Relaxed surfaces of GeTa5W17As (I4mm)

Miller indices refer to the conventional cell with roughly a = 3.2 Å, c = 78.1 Å. A slab's termination, or an adsorbate's site, needn't be the most stable one. Unless it was free, the lattice is the bulk crystal's, which may come from another functional.

A (001) slab (1 As, 1 Ge, 5 Ta and 17 W atoms), relaxed in r2SCAN with the first 18 atoms held:
24
Lattice="3.2031 0 0 0 3.2031 0 0 0 51.0806" pbc="T T F"
W 1.602 1.602 12.029
W 0 0 13.615
W 1.602 1.602 15.161
Ta 0 0 16.807
W 1.602 1.602 18.445
W 0 0 19.991
W 1.602 1.602 21.592
W 0 0 23.136
Ta 1.602 1.602 24.779
W 0 0 26.421
W 1.602 1.602 27.976
W 0 0 29.557
W 1.602 1.602 31.136
W 0 0 32.693
Ta 1.602 1.602 34.329
W 0 0 35.976
W 1.602 1.602 37.517
W 0 0 39.111
Ge 0 0 7.511
Ta 1.602 1.602 8.883
W 0 0 10.474
W 1.602 1.602 40.649
Ta 0 0 42.262
As 1.602 1.602 43.561

A (110) slab (5 As, 5 Ge, 25 Ta and 85 W atoms), relaxed in r2SCAN with the first 24 atoms held:
120
Lattice="4.5299 0 0 -2.265 38.7553 0 0 0 23.9599" pbc="T T F"
Ta 2.265 1.355 11.98
W 0 2.969 11.98
W 2.265 4.515 11.98
W 0 6.101 11.98
W 2.265 7.647 11.98
Ta 0 9.293 11.98
W 2.265 10.931 11.98
W 0 12.477 11.98
W 2.265 14.078 11.98
W 0 15.622 11.98
Ta 2.265 17.265 11.98
W 0 18.907 11.98
W 2.265 20.463 11.98
W 0 22.043 11.98
W 2.265 23.622 11.98
W 0 25.179 11.98
Ta 2.265 26.815 11.98
W 0 28.462 11.98
W 2.265 30.003 11.98
W 0 31.597 11.98
W 2.265 33.124 11.98
Ta 0 34.779 11.98
As 2.265 36.117 11.98
Ge 2.265 38.691 11.98
As 2.264 35.2 6.446
Ge -0.001 0.805 6.452
Ta 2.264 1.634 7.319
Ta 0.001 34.415 7.302
Ta 0 9.362 7.44
Ta 2.265 26.717 7.438
W -0.002 3.199 7.505
W 2.264 7.719 7.54
W 2.265 11.006 7.532
W -0.001 15.607 7.534
Ta 2.265 17.273 7.454
W 0 18.926 7.531
W 0 25.099 7.523
W 0 28.362 7.528
W 2.266 32.847 7.508
W 2.263 4.648 7.57
W -0.001 6.24 7.569
W 0 12.508 7.573
W 2.265 14.105 7.575
W 2.265 20.448 7.589
W 0 22.018 7.562
W 2.265 23.577 7.583
W 2.266 29.84 7.559
W 0.001 31.427 7.581
As -0.001 35.977 9.422
Ge 2.264 0.118 9.496
Ta -0.001 1.409 9.581
Ta 2.265 34.703 9.631
W 2.264 3.049 9.699
W 2.265 6.171 9.742
W 0 7.717 9.729
Ta 2.265 9.333 9.714
W 0 10.945 9.723
W 2.265 12.495 9.734
W 0 14.093 9.733
W 2.265 15.644 9.722
Ta 0 17.269 9.71
W 2.265 18.89 9.723
W 0 20.449 9.739
W 2.265 22.027 9.74
W 0 23.605 9.737
W 2.265 25.158 9.722
Ta 0 26.77 9.713
W 2.265 28.383 9.724
W 0 29.933 9.745
W 0.001 33.069 9.683
W -0.001 4.594 9.754
W 2.266 31.503 9.76
W -0.001 4.594 14.206
W 2.265 6.171 14.217
W 0 7.717 14.231
Ta 2.265 9.333 14.245
W 0 10.945 14.237
W 2.265 12.495 14.225
W 0 14.093 14.226
W 2.265 15.644 14.238
Ta 0 17.269 14.25
W 2.265 18.89 14.237
W 0 20.449 14.221
W 2.265 22.027 14.22
W 0 23.605 14.223
W 2.265 25.158 14.238
Ta 0 26.77 14.247
W 2.265 28.383 14.236
W 0 29.933 14.215
W 2.266 31.503 14.2
W 2.264 3.049 14.261
W 0.001 33.069 14.277
Ta 2.265 34.703 14.329
Ta -0.001 1.409 14.379
Ge 2.264 0.118 14.464
As -0.001 35.977 14.538
W 2.263 4.648 16.39
W -0.001 6.24 16.39
W 2.264 7.719 16.42
W 2.265 11.006 16.428
W 0 12.508 16.387
W 2.265 14.105 16.385
W -0.001 15.607 16.426
W 0 18.926 16.429
W 2.265 20.448 16.371
W 0 22.018 16.398
W 2.265 23.577 16.377
W 0 25.099 16.437
W 0 28.362 16.431
W 2.266 29.84 16.401
W 0.001 31.427 16.379
W -0.002 3.199 16.454
Ta 0 9.362 16.52
Ta 2.265 17.273 16.506
Ta 2.265 26.717 16.521
W 2.266 32.847 16.452
Ta 2.264 1.634 16.641
Ta 0.001 34.415 16.658
Ge -0.001 0.805 17.508
As 2.264 35.2 17.514

A (112) slab (5 As, 5 Ge, 25 Ta and 85 W atoms), relaxed in r2SCAN with the first 44 atoms held:
120
Lattice="4.5299 0 0 0 38.8214 0 0 0 26.0553" pbc="T T F"
W 2.265 21.874 11.001
W 0 23.45 11.093
W 2.265 25.004 11.184
Ta 0 26.637 11.279
W 2.265 28.282 11.375
W 0 29.82 11.465
W 2.265 31.411 11.558
W 0 32.936 11.647
Ta 2.265 34.588 11.744
As 0 35.923 11.822
Ge 0 38.493 11.972
Ta 2.265 1.088 12.055
W 0 2.7 12.149
W 2.265 4.243 12.239
W 0 5.826 12.332
W 2.265 7.37 12.422
Ta 0 9.013 12.518
W 2.265 10.648 12.614
W 0 12.191 12.704
W 2.265 13.79 12.797
W 0 15.331 12.887
Ta 2.265 16.971 12.983
W 0 18.61 13.079
W 2.265 20.163 13.17
W 0 21.741 13.262
W 2.265 23.317 13.354
W 0 24.871 13.445
Ta 2.265 26.505 13.54
W 0 28.15 13.637
W 2.265 29.688 13.726
W 0 31.279 13.819
W 2.265 32.803 13.909
Ta 0 34.455 14.005
As 2.265 35.791 14.083
Ge 2.265 38.361 14.233
Ta 0 0.956 14.316
W 2.265 2.567 14.41
W 0 4.111 14.5
W 2.265 5.694 14.593
W 0 7.238 14.683
Ta 2.265 8.881 14.779
W 0 10.516 14.875
W 2.265 12.059 14.965
W 0 13.658 15.058
Ge 0 0.918 6.466
Ta 2.265 1.659 7.403
W 0 3.205 7.704
W 2.265 4.643 7.846
W 0 6.232 7.938
W 2.265 7.708 7.996
Ta 0 9.354 7.99
W 2.265 10.99 8.178
W 0 12.486 8.308
W 2.265 14.083 8.403
W 0 15.586 8.45
Ta 2.265 17.256 8.468
W 0 18.907 8.638
W 2.265 20.426 8.779
W 0 22.001 8.839
As 2.265 35.44 8.775
W 2.265 23.569 8.952
W 0 25.103 8.996
Ta 2.265 26.74 9.014
W 0 28.393 9.192
W 2.265 29.879 9.289
W 0 31.481 9.41
W 2.265 32.918 9.449
Ge 2.265 0.036 9.489
Ta 0 34.548 9.506
Ta 0 1.27 9.665
W 2.265 2.916 9.878
W 0 4.455 10.029
W 2.265 6.034 10.105
W 0 7.574 10.183
Ta 2.265 9.191 10.259
W 0 10.798 10.361
W 2.265 12.346 10.464
W 0 13.941 10.557
W 2.265 15.491 10.636
Ta 0 17.117 10.718
W 2.265 18.736 10.823
W 0 20.294 10.926
W 2.265 15.208 15.147
Ta 0 16.833 15.251
W 2.265 18.454 15.33
W 0 20.013 15.405
W 2.265 21.588 15.496
W 0 23.163 15.591
W 2.265 24.713 15.697
Ta 0 26.319 15.8
W 2.265 27.928 15.879
W 0 29.474 15.954
W 2.265 31.042 16.025
W 0 32.597 16.211
Ta 2.265 34.224 16.351
Ta 2.265 0.908 16.558
W 0 2.524 16.59
W 2.265 3.998 16.65
As 0 35.435 16.673
W 0 5.612 16.754
W 2.265 7.105 16.857
Ta 0 8.755 17.042
W 2.265 10.419 17.057
W 0 11.931 17.115
W 2.265 13.535 17.204
W 0 15.038 17.329
Ge 0 38.802 17.321
Ta 2.265 16.701 17.501
W 0 18.358 17.521
W 2.265 19.882 17.551
W 0 21.446 17.671
W 2.265 23.005 17.738
W 0 24.521 17.887
Ta 2.265 26.134 18.066
W 0 27.782 18.071
W 2.265 29.257 18.128
W 0 30.84 18.209
W 2.265 32.248 18.359
Ta 0 33.782 18.707
As 2.265 34.456 19.662

A (114) slab (5 As, 5 Ge, 25 Ta and 85 W atoms), relaxed in r2SCAN with the first 52 atoms held:
120
Lattice="4.5299 0 0 2.265 39.0191 0 0 0 28.099" pbc="T T F"
Ta 4.53 16.885 11.711
As 2.265 35.872 11.65
W 2.265 18.516 11.902
Ge 2.265 38.43 11.949
Ta 2.265 0.82 12.114
W 4.53 20.061 12.083
W 4.53 2.423 12.301
W 2.265 21.631 12.266
W 4.53 23.199 12.449
W 2.265 3.959 12.481
W 2.265 24.745 12.63
W 4.53 5.534 12.665
W 2.265 7.069 12.844
Ta 4.53 26.371 12.82
Ta 4.53 8.705 13.036
W 2.265 28.007 13.011
W 2.265 10.332 13.226
W 4.53 29.537 13.19
W 4.53 11.866 13.405
W 2.265 31.121 13.375
W 2.265 13.457 13.591
W 4.53 32.637 13.553
Ta 2.265 34.281 13.745
W 4.53 14.99 13.77
As 4.53 35.61 13.9
Ta 2.265 16.622 13.961
W 4.53 18.253 14.152
Ge 4.53 38.167 14.199
W 2.265 19.798 14.332
Ta 4.53 0.557 14.364
W 4.53 21.368 14.516
W 2.265 2.16 14.551
W 4.53 3.696 14.731
W 2.265 22.936 14.699
W 2.265 5.271 14.915
W 4.53 24.482 14.88
W 4.53 6.806 15.094
Ta 2.265 26.108 15.07
Ta 2.265 8.442 15.285
W 4.53 27.744 15.261
W 2.265 29.274 15.44
W 4.53 10.069 15.475
W 4.53 30.858 15.625
W 2.265 11.603 15.655
W 4.53 13.194 15.841
W 2.265 32.374 15.802
W 2.265 14.727 16.02
Ta 4.53 34.018 15.994
As 2.265 35.347 16.15
Ta 4.53 16.359 16.211
W 2.265 17.99 16.401
Ge 2.265 37.904 16.449
Ge 4.53 1.006 6.497
Ta 2.265 1.677 7.487
W 4.53 3.193 7.895
W 2.265 4.62 8.117
W 4.529 6.197 8.305
W 2.264 7.669 8.443
Ta 4.53 9.311 8.537
W 2.266 10.932 8.817
W 4.53 12.416 9.032
W 2.265 14.004 9.22
W 4.529 15.5 9.356
Ta 2.265 17.167 9.471
Ge 4.531 38.968 9.488
Ta 4.53 1.151 9.738
W 4.53 18.801 9.732
W 2.265 2.777 10.046
W 2.265 20.317 9.957
W 4.53 21.889 10.111
W 4.53 4.304 10.287
W 2.265 23.448 10.323
W 2.265 5.874 10.456
W 4.529 24.978 10.457
W 4.53 7.406 10.621
Ta 2.264 26.627 10.571
Ta 2.265 9.013 10.791
W 4.529 28.269 10.844
W 4.53 10.611 10.986
W 2.264 29.761 11.039
W 2.265 12.15 11.178
W 4.53 31.36 11.237
W 4.53 13.735 11.363
W 2.267 32.817 11.364
W 2.265 15.277 11.532
Ta 4.53 34.443 11.558
Ta 2.266 0.359 16.61
W 4.53 19.526 16.558
W 4.53 1.942 16.714
W 2.265 21.092 16.739
W 2.265 3.429 16.872
W 4.53 22.657 16.923
W 4.53 5.03 17.055
W 2.265 24.197 17.119
W 2.266 6.534 17.255
Ta 4.53 25.795 17.314
Ta 4.531 8.168 17.528
W 2.265 27.394 17.487
W 2.265 9.843 17.644
W 4.53 28.934 17.653
W 4.53 11.349 17.792
W 2.265 30.492 17.811
W 2.265 12.947 17.978
W 4.53 32.037 18.092
W 4.53 14.445 18.186
Ta 2.265 33.636 18.304
Ta 2.265 16.095 18.452
W 4.53 17.745 18.572
W 2.265 19.268 18.698
As 4.53 34.809 18.735
W 4.53 20.822 18.904
W 2.266 22.373 19.059
W 4.529 23.877 19.293
Ta 2.265 25.476 19.565
W 4.53 27.123 19.665
W 2.266 28.595 19.807
W 4.53 30.171 19.98
W 2.264 31.57 20.216
Ta 4.531 33.063 20.688
As 2.266 33.612 21.745

A (116) slab (5 As, 5 Ge, 25 Ta and 85 W atoms), relaxed in r2SCAN with the first 72 atoms held:
120
Lattice="4.5299 0 0 0 39.3465 0 0 0 30.0719" pbc="T T F"
W 2.265 11.898 11.847
W 0 24.8 11.809
Ge 0 38.501 11.912
W 0 13.475 12.123
Ta 2.265 26.412 12.092
Ta 2.265 0.552 12.157
W 0 2.142 12.436
W 2.265 14.996 12.39
W 0 28.035 12.376
W 2.265 29.552 12.642
W 2.265 3.665 12.703
Ta 0 16.614 12.673
W 0 31.123 12.918
W 0 5.227 12.976
W 2.265 18.232 12.957
W 2.265 6.75 13.243
W 0 19.764 13.226
W 2.265 32.626 13.181
Ta 0 8.371 13.528
W 2.265 21.321 13.499
Ta 0 34.256 13.467
As 2.265 35.574 13.698
W 2.265 9.985 13.811
W 0 22.876 13.771
W 2.265 24.409 14.04
W 0 11.507 14.078
Ge 2.265 38.11 14.143
Ta 0 26.021 14.323
Ta 0 0.161 14.388
W 2.265 13.084 14.354
W 0 14.605 14.621
W 2.265 27.644 14.607
W 2.265 1.751 14.667
W 0 3.274 14.934
Ta 2.265 16.223 14.904
W 0 29.161 14.873
W 2.265 30.732 15.149
W 2.265 4.836 15.207
W 0 17.841 15.188
W 0 32.235 15.412
W 0 6.359 15.474
W 2.265 19.373 15.457
W 0 20.93 15.73
Ta 2.265 33.865 15.698
Ta 2.265 7.98 15.759
As 0 35.183 15.929
W 0 9.594 16.042
W 2.265 22.485 16.002
W 2.265 11.116 16.308
W 0 24.018 16.271
Ge 0 37.719 16.374
W 0 12.693 16.585
Ta 2.265 25.63 16.554
Ta 2.265 39.116 16.619
W 0 27.252 16.838
W 0 1.36 16.897
W 2.265 14.214 16.852
Ta 0 15.832 17.135
W 2.265 28.77 17.104
W 2.265 2.883 17.165
W 0 4.444 17.438
W 2.265 17.449 17.419
W 0 30.34 17.38
W 2.265 31.844 17.643
W 2.265 5.968 17.705
W 0 18.982 17.688
Ta 0 33.474 17.929
Ta 0 7.589 17.99
W 2.265 20.539 17.961
W 0 22.094 18.233
As 2.265 34.792 18.16
W 2.265 9.203 18.273
Ge 0 1.072 6.545
Ta 2.265 1.69 7.566
W 0 3.168 8.075
W 2.265 4.579 8.384
W 0 6.141 8.661
W 2.265 7.599 8.88
Ta 0 9.227 9.064
W 2.265 10.825 9.431
Ge 2.265 39.212 9.469
W 0 12.296 9.727
Ta 0 1.035 9.789
W 2.265 13.874 10.004
W 2.265 2.632 10.199
W 0 15.361 10.237
W 0 4.137 10.534
Ta 2.265 17.018 10.456
W 2.265 5.694 10.79
W 0 18.64 10.808
W 0 7.212 11.043
W 2.265 20.146 11.121
Ta 2.265 8.803 11.302
W 0 21.714 11.362
W 0 10.385 11.584
W 2.265 23.257 11.656
W 0 10.726 18.434
W 2.265 23.61 18.499
W 2.265 12.308 18.703
Ta 0 25.191 18.779
W 0 13.799 18.995
W 2.265 26.778 19.041
W 0 28.302 19.293
Ta 2.265 15.439 19.355
W 2.265 29.851 19.539
W 0 17.082 19.576
W 2.265 18.595 19.796
W 0 31.372 19.912
W 0 20.137 20.1
Ta 2.265 32.96 20.233
W 2.265 21.68 20.342
W 0 23.17 20.659
As 0 34.076 20.715
Ta 2.265 24.748 21.013
W 0 26.378 21.204
W 2.265 27.837 21.427
W 0 29.395 21.688
W 2.265 30.776 21.998
Ta 0 32.233 22.57
As 2.265 32.738 23.635

A (114) slab (5 As, 5 Ge, 25 Ta and 85 W atoms), relaxed in r2SCAN with the first 44 atoms held:
120
Lattice="4.5299 0 0 2.265 39.0191 0 0 0 25.9576" pbc="T T F"
W 2.265 10.332 11.023
W 4.53 29.537 10.988
W 4.53 11.866 11.203
W 2.265 31.121 11.173
W 2.265 13.457 11.389
W 4.53 32.637 11.35
Ta 2.265 34.281 11.542
W 4.53 14.99 11.568
As 4.53 35.61 11.698
Ta 2.265 16.622 11.759
W 4.53 18.253 11.949
Ge 4.53 38.167 11.997
W 2.265 19.798 12.13
Ta 4.53 0.557 12.161
W 2.265 2.16 12.349
W 4.53 21.368 12.313
W 4.53 3.696 12.528
W 2.265 22.936 12.497
W 2.265 5.271 12.712
W 4.53 24.482 12.677
W 4.53 6.806 12.892
Ta 2.265 26.108 12.867
Ta 2.265 8.442 13.083
W 4.53 27.744 13.059
W 2.265 29.274 13.238
W 4.53 10.069 13.273
W 4.53 30.858 13.423
W 2.265 11.603 13.452
W 4.53 13.194 13.638
W 2.265 32.374 13.6
W 2.265 14.727 13.818
Ta 4.53 34.018 13.792
As 2.265 35.347 13.947
Ta 4.53 16.359 14.008
W 2.265 17.99 14.199
Ge 2.265 37.904 14.246
Ta 2.265 0.294 14.411
W 4.53 19.535 14.38
W 4.53 1.897 14.598
W 2.265 21.105 14.563
W 4.53 22.673 14.746
W 2.265 3.433 14.778
W 2.265 24.219 14.927
W 4.53 5.008 14.962
Ge 2.264 0.697 6.566
Ta 4.529 1.377 7.548
W 4.53 18.989 7.663
W 2.265 20.409 7.829
W 2.264 2.903 7.944
W 4.529 21.958 7.974
W 2.265 23.479 8.13
W 4.53 4.335 8.167
W 2.264 5.912 8.347
W 4.53 25.002 8.261
Ta 2.265 26.615 8.352
W 4.53 7.382 8.488
Ta 2.265 9.015 8.567
W 4.53 28.249 8.634
As 2.266 35.308 8.634
W 2.265 29.722 8.819
W 4.53 10.631 8.85
W 4.53 31.313 9.032
W 2.265 12.112 9.062
W 2.265 32.746 9.155
W 4.529 13.708 9.259
Ta 4.53 34.369 9.307
W 2.266 15.203 9.385
Ta 4.53 16.857 9.504
Ge 2.265 38.663 9.544
W 2.265 18.473 9.649
Ta 2.265 0.867 9.785
W 4.53 20.062 9.917
W 4.529 2.5 10.096
W 2.265 21.633 10.096
W 2.265 4.026 10.334
W 4.53 23.219 10.279
W 2.265 24.762 10.44
W 4.53 5.599 10.501
Ta 4.53 26.374 10.617
W 2.265 7.132 10.666
Ta 4.53 8.738 10.834
W 2.265 27.986 10.809
W 2.265 6.56 15.138
Ta 4.53 25.804 15.116
Ta 4.53 8.17 15.331
W 2.265 27.403 15.287
W 4.53 28.94 15.45
W 2.265 9.784 15.509
W 2.265 30.502 15.609
W 4.53 11.324 15.674
W 2.265 12.925 15.863
W 4.531 32.043 15.886
W 4.53 14.471 16.047
Ta 2.264 33.657 16.118
Ta 2.265 16.154 16.358
W 4.53 17.761 16.426
W 2.264 19.282 16.525
As 4.53 34.846 16.517
Ta 4.53 0.12 16.645
W 4.53 20.838 16.705
W 2.265 1.732 16.771
W 4.53 3.196 16.92
W 2.265 22.4 16.873
W 2.265 4.798 17.113
W 4.53 23.908 17.102
W 4.531 6.274 17.305
Ta 2.265 25.504 17.38
Ge 4.529 38.168 17.354
W 4.53 27.143 17.467
Ta 2.265 7.901 17.591
W 2.265 28.608 17.611
W 4.53 9.543 17.683
W 2.265 11.036 17.82
W 4.53 30.182 17.776
W 4.53 12.619 17.973
W 2.265 31.579 18.01
W 2.265 14.073 18.186
Ta 4.528 15.672 18.327
Ta 4.53 33.086 18.457
As 2.264 33.689 19.463

A (109) slab (4 As, 4 Ge, 20 Ta and 68 W atoms), relaxed in r2SCAN with the first 36 atoms held:
96
Lattice="3.2031 0 0 -1.6016 41.349 0 0 0 26.7864" pbc="T T F"
W 0 0.549 11.25
W 1.602 32.721 11.254
W 1.602 5.492 11.379
W 0 10.577 11.562
Ta 1.602 15.623 11.73
W 0 20.661 11.895
Ta 1.602 25.692 12.057
W 0 30.732 12.223
Ta 0 39.827 12.188
W 0 3.485 12.341
As 1.602 35.526 12.297
W 1.602 8.571 12.524
W 0 13.525 12.658
W 1.602 18.621 12.845
W 0 23.599 12.988
W 1.602 28.679 13.168
Ge 1.602 37.939 13.195
W 1.602 1.44 13.29
Ta 0 33.714 13.332
Ta 0 6.477 13.454
W 1.602 11.52 13.621
W 0 16.604 13.803
W 1.602 21.582 13.946
W 0 26.677 14.132
W 1.602 31.605 14.256
W 1.602 40.782 14.252
W 1.602 4.376 14.382
W 0 9.461 14.564
Ta 1.602 14.507 14.732
W 0 19.544 14.897
Ta 1.602 24.575 15.059
W 0 29.615 15.225
Ta 0 38.711 15.19
W 0 2.368 15.344
As 1.602 34.409 15.299
W 1.602 7.454 15.527
Ta 0.001 8.644 7.611
W 1.602 13.622 7.857
W 0 18.838 8.007
W 1.602 23.664 8.186
W 0 28.896 8.332
W 0 1.812 8.438
W 1.602 6.649 8.443
W 1.601 33.639 8.418
As 1.601 36.204 8.53
W 0 11.731 8.606
Ta 1.602 16.796 8.691
W 0 21.777 8.934
Ta 1.602 26.841 9.022
Ta 0 41.179 9.061
W 0 31.769 9.251
W 0 4.668 9.36
W 1.602 9.674 9.503
W 0 14.669 9.641
W 1.602 19.722 9.863
W 0 24.728 9.965
Ge 1.602 39.278 10.027
W 1.602 29.764 10.19
Ta 0 34.828 10.194
W 1.602 2.604 10.316
Ta 0 7.594 10.473
W 1.602 12.618 10.653
W 0 17.705 10.814
W 1.602 22.682 10.986
W 0 27.769 11.149
W 0 12.425 15.646
W 1.602 17.518 15.806
W 0 22.493 15.974
W 1.602 27.558 16.127
W 1.602 0.368 16.257
Ta 0 32.622 16.426
Ta 0 5.362 16.493
Ge 1.601 36.955 16.529
W 1.602 10.42 16.605
W 0 15.473 16.822
W 1.602 20.479 16.928
W 0 25.517 17.148
W 1.602 30.451 17.239
W 1.602 39.749 17.224
W 1.602 3.211 17.376
W 0 8.333 17.543
Ta 1.602 13.352 17.768
W 0 18.424 17.855
Ta 1.601 23.405 18.101
W 0 28.46 18.195
W 0 1.29 18.268
W 1.601 6.485 18.338
W 0 11.307 18.451
As 1.602 33.049 18.545
Ta 0 37.948 18.524
W 1.602 16.537 18.603
W 0 21.36 18.785
W 1.602 26.537 18.933
Ge 1.602 35.808 19.025
W 0 40.657 19.069
Ta 0 31.052 19.277

A (103) slab (4 As, 4 Ge, 20 Ta and 68 W atoms), relaxed in r2SCAN with the first 36 atoms held:
96
Lattice="3.2031 0 0 -1.6016 39.052 0 0 0 27.4334" pbc="T T F"
W 0 27.852 11.419
W 0 2.158 11.461
Ta 1.602 16.542 11.63
W 0 5.266 11.846
W 0 30.963 11.804
W 1.602 19.716 12.024
Ta 0 8.435 12.239
Ta 0 34.121 12.196
W 1.602 22.851 12.412
W 0 11.594 12.631
Ta 1.602 26.02 12.805
Ta 1.602 0.359 12.852
W 0 14.715 13.018
W 1.602 3.496 13.24
W 1.602 29.184 13.198
W 0 17.975 13.422
W 1.602 6.604 13.626
W 1.602 32.281 13.582
W 0 21.088 13.808
As 1.602 35.251 13.95
W 1.602 9.863 14.03
W 0 24.199 14.193
Ge 1.602 37.806 14.266
W 1.602 12.986 14.417
W 0 1.764 14.64
W 0 27.458 14.597
Ta 1.602 16.148 14.809
W 0 4.872 15.025
W 0 30.569 14.983
W 1.602 19.322 15.203
Ta 0 8.04 15.418
Ta 0 33.727 15.375
W 1.602 22.457 15.591
W 0 11.2 15.809
Ta 1.602 25.626 15.984
Ta 0 39.017 16.03
As 1.601 35.839 7.165
W 0 21.943 7.651
W 1.602 10.875 7.859
W 0 24.621 7.923
W 1.602 13.548 8.218
Ge 1.602 38.084 8.228
W 0 2.859 8.404
W 0 28.32 8.434
Ta 1.601 16.978 8.589
W 0 5.554 8.813
W 0 31.532 8.764
Ta -0.001 34.365 8.812
W 1.602 20.174 8.872
Ta 0.001 8.895 9.014
W 1.602 23.221 9.344
Ta 1.602 0.885 9.399
Ta 1.602 26.411 9.546
W 0 11.999 9.578
W 0 15.12 9.788
W 1.602 29.574 9.995
W 1.602 3.919 10.14
W 0 18.374 10.195
W 1.602 7.045 10.374
W 1.601 32.664 10.391
As 1.601 35.465 10.598
W 0 21.451 10.667
W 1.602 10.244 10.872
Ge 1.602 38.358 10.939
W 0 24.608 11.047
W 1.602 13.402 11.296
W 0 14.341 16.171
W 1.602 28.742 16.29
W 1.601 3.151 16.351
W 0 17.58 16.594
W 1.601 6.257 16.776
W 1.602 31.832 16.789
W 0 20.714 16.986
W 1.601 9.473 17.274
W 0 23.827 17.439
As 1.602 34.581 17.43
W 1.602 12.601 17.498
W 0 27.033 17.738
W 0 1.517 17.778
Ge 1.601 37.753 17.892
W 0 4.563 18.139
Ta 1.601 15.748 18.057
W 0 30.007 18.058
W 1.601 18.903 18.356
W 1.602 22.087 18.534
Ta 0 7.649 18.644
Ta 0 32.932 18.738
W 0 11.003 18.885
W 0 13.617 19.226
Ta 1.603 25.532 19.186
Ta 1.601 0.209 19.475
W 1.602 2.78 19.507
W 1.6 28.259 19.538
W 0 17.338 19.562
W 1.601 5.771 19.75
W 1.602 30.969 19.795

A (105) slab (4 As, 4 Ge, 20 Ta and 68 W atoms), relaxed in r2SCAN with the first 34 atoms held:
96
Lattice="3.2031 0 0 -1.6016 39.574 0 0 0 27.5789" pbc="T T F"
W 1.602 3.45 11.834
W 0 11.57 11.877
W 1.602 19.715 11.925
W 0 27.873 11.975
As 1.602 35.694 11.955
W 1.602 6.517 12.468
W 0 14.65 12.513
Ge 1.602 38.215 12.476
W 1.602 22.809 12.564
W 0 30.944 12.609
W 0 1.611 13.09
W 1.602 9.733 13.133
W 0 17.868 13.178
Ta 1.602 25.936 13.21
Ta 0 34.06 13.253
W 0 4.678 13.724
W 1.602 12.814 13.77
W 0 20.939 13.813
W 1.602 29.058 13.855
Ta 0 39.281 14.332
Ta 0 7.805 14.37
Ta 1.602 15.935 14.414
W 0 24.01 14.447
W 1.602 32.115 14.487
W 1.602 2.801 14.971
W 0 10.922 15.014
W 1.602 19.067 15.061
W 0 27.225 15.112
As 1.602 35.045 15.092
W 1.602 5.868 15.605
Ge 1.602 37.567 15.613
W 0 14.002 15.65
W 1.602 22.161 15.701
W 0 30.296 15.746
W 0 5.989 7.691
W 1.602 14.036 7.735
Ta 1.602 1.57 7.95
As 1.602 35.791 8.13
Ta 0 9.097 8.229
Ta 1.602 17.125 8.236
W 0 25.129 8.365
W 1.602 33.25 8.389
W 1.602 4.178 8.712
W 0 12.286 8.769
W 1.602 20.366 9.008
W 0 28.707 9.02
Ge 1.602 39.227 8.951
W 1.602 7.219 9.349
W 0 15.313 9.394
W 1.602 23.486 9.445
W 0 31.53 9.496
W 0 2.325 9.959
W 1.602 10.402 9.959
W 0 18.515 9.992
Ta 1.602 26.599 10.009
Ta 0 34.694 9.975
W 0 5.353 10.637
W 1.602 13.457 10.678
W 0 21.572 10.675
W 1.602 29.703 10.751
Ta 1.602 0.296 11.077
Ta 0 8.468 11.258
Ta 1.602 16.594 11.301
W 0 24.655 11.312
W 1.602 32.764 11.361
W 0 0.966 16.213
W 1.602 9.091 16.269
W 0 17.199 16.284
Ta 1.602 25.262 16.324
Ta 0 33.443 16.497
W 0 4.029 16.838
W 1.602 12.175 16.884
W 0 20.313 16.913
W 1.602 28.379 16.942
Ta 0 7.143 17.567
Ta 1.602 15.275 17.639
W 0 23.327 17.64
W 1.602 31.406 17.621
Ta 0 38.593 17.557
W 1.602 2.176 18.064
W 0 10.262 18.144
W 1.602 18.435 18.083
W 0 26.513 18.236
W 1.602 5.049 18.558
W 0 13.27 18.583
As 1.602 34.016 18.581
W 1.602 21.429 18.802
W 0 29.537 18.867
W 0 0.433 19.169
W 1.602 8.619 19.216
W 0 16.941 19.414
Ta 1.602 24.619 19.353
Ta 0 32.161 19.601
Ge 1.602 37.489 19.579
W 0 19.561 19.88
W 1.602 27.758 19.894
